Relaxed surfaces of Nd2Ni12As7 (P-6)

Miller indices refer to the conventional cell with roughly a = 9.4 Å, c = 3.9 Å. A slab's termination, or an adsorbate's site, needn't be the most stable one. Unless it was free, the lattice is the bulk crystal's, which may come from another functional.

A (10-10) slab (7 As, 2 Nd and 12 Ni atoms), relaxed in RPBE with the first 8 atoms held:
21
Lattice="3.938 0 0 0 9.4876 0 0 0 22.3688" pbc="T T F"
Ni 0 2.022 9.736
Ni 0 7.557 9.895
Ni 1.969 0.079 10.365
As 1.969 2.391 11.127
Nd 0 4.744 11.413
Ni 1.969 7.251 11.758
As 0 8.635 11.972
Ni 0 1.523 12.251
As 0 3.136 7.639
Ni 1.969 1.338 8.142
Ni 1.969 8.207 8.298
As 0 9.472 8.268
Ni 0 5.312 8.518
Ni 1.969 3.721 9.017
As 1.969 6.16 9.459
Ni 1.969 3.12 13.466
Ni 0 6.974 13.553
As 1.969 5.719 13.798
Nd 1.969 9.471 14.058
Ni 0 4.555 14.319
As 0 2.239 14.554

A (10-10) slab (7 As, 2 Nd and 12 Ni atoms), relaxed in RPBE with the first 11 atoms held:
21
Lattice="3.938 0 0 0 9.4876 0 0 0 22.3688" pbc="T T F"
As 0 3.136 6.389
Ni 1.969 1.338 6.892
Ni 1.969 8.207 7.048
As 0 9.472 7.018
Ni 0 5.312 7.268
Ni 1.969 3.721 7.767
As 1.969 6.16 8.209
Ni 0 2.022 8.486
Ni 0 7.557 8.645
Ni 1.969 0.079 9.115
As 1.969 2.391 9.877
Nd 0 4.715 10.185
Ni 1.969 7.225 10.443
As 0 8.757 10.614
Ni 0 1.631 11.061
Ni 1.969 3.168 12.239
Ni 0 7.055 12.2
As 1.969 5.8 12.515
Nd 1.969 0.031 12.754
Ni 0 4.635 13.063
As 0 2.307 13.354

A (10-10) slab (7 As, 2 Nd and 12 Ni atoms), relaxed in RPBE with the first 10 atoms held:
21
Lattice="3.938 0 0 0 9.4876 0 0 0 22.3688" pbc="T T F"
As 0 2.239 6.564
Ni 0 4.555 6.799
Nd 1.969 9.471 7.061
As 1.969 5.719 7.321
Ni 0 6.974 7.565
Ni 1.969 3.12 7.653
Ni 0 1.523 8.868
As 0 8.635 9.147
Ni 1.969 7.251 9.36
Nd 0 4.744 9.706
As 1.969 2.434 10.032
Ni 1.969 0.119 10.404
Ni 0 7.709 11.29
Ni 0 1.948 11.397
As 1.969 6.236 11.635
Ni 1.969 3.781 12.109
Ni 0 5.4 12.564
Ni 1.969 8.333 12.728
Ni 1.969 1.362 12.906
As 0 0.04 12.979
As 0 3.209 13.426

A (10-10) slab with C added as an adsorbate (14 As, 1 C, 4 Nd and 24 Ni atoms), relaxed in RPBE with the first 20 atoms held:
43
Lattice="7.876 0 0 0 9.4876 0 0 0 22.3688" pbc="T T F"
As 0 2.239 6.564
As 3.938 2.239 6.564
Ni 0 4.555 6.799
Ni 3.938 4.555 6.799
Nd 1.969 9.471 7.061
Nd 5.907 9.471 7.061
As 1.969 5.719 7.321
As 5.907 5.719 7.321
Ni 0 6.974 7.565
Ni 3.938 6.974 7.565
Ni 1.969 3.12 7.653
Ni 5.907 3.12 7.653
Ni 0 1.523 8.868
Ni 3.938 1.523 8.868
As 0 8.635 9.147
As 3.938 8.635 9.147
Ni 1.969 7.251 9.36
Ni 5.907 7.251 9.36
Nd 0 4.744 9.706
Nd 3.938 4.744 9.706
As 1.983 2.421 10.036
As 5.893 2.421 10.036
Ni 1.966 0.113 10.425
Ni 5.91 0.113 10.425
Ni 0 7.679 11.241
Ni 3.938 7.742 11.304
Ni 3.938 1.81 11.417
Ni 0 2.113 11.479
As 2.004 6.261 11.612
As 5.872 6.261 11.612
Ni 1.886 3.817 12.141
Ni 5.99 3.817 12.141
Ni 3.938 5.365 12.554
Ni 0 5.52 12.558
C 0 3.686 12.65
Ni 1.967 8.317 12.741
Ni 5.909 8.317 12.741
As 0 0.012 12.787
Ni 1.971 1.375 13
Ni 5.905 1.375 13
As 3.938 0.004 13.096
As 3.938 3.183 13.377
As 0 2.42 14.136

A (10-10) slab with C added as an adsorbate (14 As, 1 C, 4 Nd and 24 Ni atoms), relaxed in RPBE with the first 20 atoms held:
43
Lattice="7.876 0 0 0 9.4876 0 0 0 22.3688" pbc="T T F"
As 0 2.239 6.564
As 3.938 2.239 6.564
Ni 0 4.555 6.799
Ni 3.938 4.555 6.799
Nd 1.969 9.471 7.061
Nd 5.907 9.471 7.061
As 1.969 5.719 7.321
As 5.907 5.719 7.321
Ni 0 6.974 7.565
Ni 3.938 6.974 7.565
Ni 1.969 3.12 7.653
Ni 5.907 3.12 7.653
Ni 0 1.523 8.868
Ni 3.938 1.523 8.868
As 0 8.635 9.147
As 3.938 8.635 9.147
Ni 1.969 7.251 9.36
Ni 5.907 7.251 9.36
Nd 0 4.744 9.706
Nd 3.938 4.744 9.706
As 1.979 2.41 9.967
As 5.892 2.417 10.011
Ni 1.998 0.123 10.397
Ni 5.921 0.116 10.428
Ni 3.91 7.649 11.261
Ni 7.849 7.568 11.289
Ni 3.924 1.963 11.427
Ni 7.831 2.16 11.491
As 1.928 6.204 11.665
As 5.94 6.169 11.681
Ni 2.09 3.769 12.018
Ni 5.783 3.741 12.089
Ni 0.033 4.947 12.597
Ni 3.931 5.419 12.582
Ni 1.947 8.346 12.685
Ni 5.843 8.296 12.698
As 7.826 0.007 12.839
As 3.891 0.041 12.929
Ni 5.888 1.333 12.92
Ni 1.872 1.422 12.9
C 0.669 3.084 13.018
As 3.886 3.227 13.495
As 6.982 3.121 14.133

A (10-10) slab (14 As, 4 Nd and 24 Ni atoms), relaxed in RPBE with the first 20 atoms held:
42
Lattice="7.876 0 0 0 9.4876 0 0 0 22.3688" pbc="T T F"
As 0 2.239 6.564
As 3.938 2.239 6.564
Ni 0 4.555 6.799
Ni 3.938 4.555 6.799
Nd 1.969 9.471 7.061
Nd 5.907 9.471 7.061
As 1.969 5.719 7.321
As 5.907 5.719 7.321
Ni 0 6.974 7.565
Ni 3.938 6.974 7.565
Ni 1.969 3.12 7.653
Ni 5.907 3.12 7.653
Ni 0 1.523 8.868
Ni 3.938 1.523 8.868
As 0 8.635 9.147
As 3.938 8.635 9.147
Ni 1.969 7.251 9.36
Ni 5.907 7.251 9.36
Nd 0 4.744 9.706
Nd 3.938 4.744 9.706
As 1.969 2.43 10.034
As 5.907 2.43 10.034
Ni 1.969 0.116 10.403
Ni 5.907 0.116 10.403
Ni 0 7.701 11.288
Ni 3.938 7.703 11.288
Ni 3.938 1.949 11.402
Ni 0 1.957 11.402
As 1.969 6.228 11.636
As 5.907 6.228 11.636
Ni 1.969 3.771 12.105
Ni 5.907 3.771 12.105
Ni 0 5.388 12.562
Ni 3.938 5.391 12.561
Ni 1.97 8.328 12.723
Ni 5.906 8.328 12.723
Ni 1.968 1.352 12.907
Ni 5.908 1.352 12.907
As 0 0.035 12.973
As 3.938 0.036 12.985
As 0 3.205 13.434
As 3.938 3.206 13.43

A (10-10) slab with O added as an adsorbate (14 As, 4 Nd, 24 Ni and 1 O atoms), relaxed in RPBE with the first 22 atoms held:
43
Lattice="7.876 0 0 0 9.4876 0 0 0 22.3688" pbc="T T F"
As 0 3.136 6.389
As 3.938 3.136 6.389
Ni 1.969 1.338 6.892
Ni 5.907 1.338 6.892
Ni 1.969 8.207 7.048
Ni 5.907 8.207 7.048
As 0 9.472 7.018
As 3.938 9.472 7.018
Ni 0 5.312 7.268
Ni 3.938 5.312 7.268
Ni 1.969 3.721 7.767
Ni 5.907 3.721 7.767
As 1.969 6.16 8.209
As 5.907 6.16 8.209
Ni 0 2.022 8.486
Ni 3.938 2.022 8.486
Ni 0 7.557 8.645
Ni 3.938 7.557 8.645
Ni 1.969 0.079 9.115
Ni 5.907 0.079 9.115
As 1.969 2.391 9.877
As 5.907 2.391 9.877
Nd 0 4.728 10.2
Nd 3.938 4.715 10.158
Ni 1.957 7.246 10.466
Ni 5.919 7.246 10.466
As 0 8.761 10.581
As 3.938 8.765 10.665
Ni 0 1.588 11.059
Ni 3.938 1.629 11.05
Ni 1.982 3.165 12.225
Ni 5.894 3.165 12.225
Ni 3.938 7.039 12.213
Ni 0 7.103 12.313
As 1.98 5.745 12.452
As 5.896 5.745 12.452
Ni 0 4.647 13.043
Nd 1.845 9.404 12.986
Nd 6.031 9.404 12.986
Ni 3.938 4.598 13.06
As 3.938 2.269 13.343
As 0 2.374 13.312
O 0 8.484 13.811
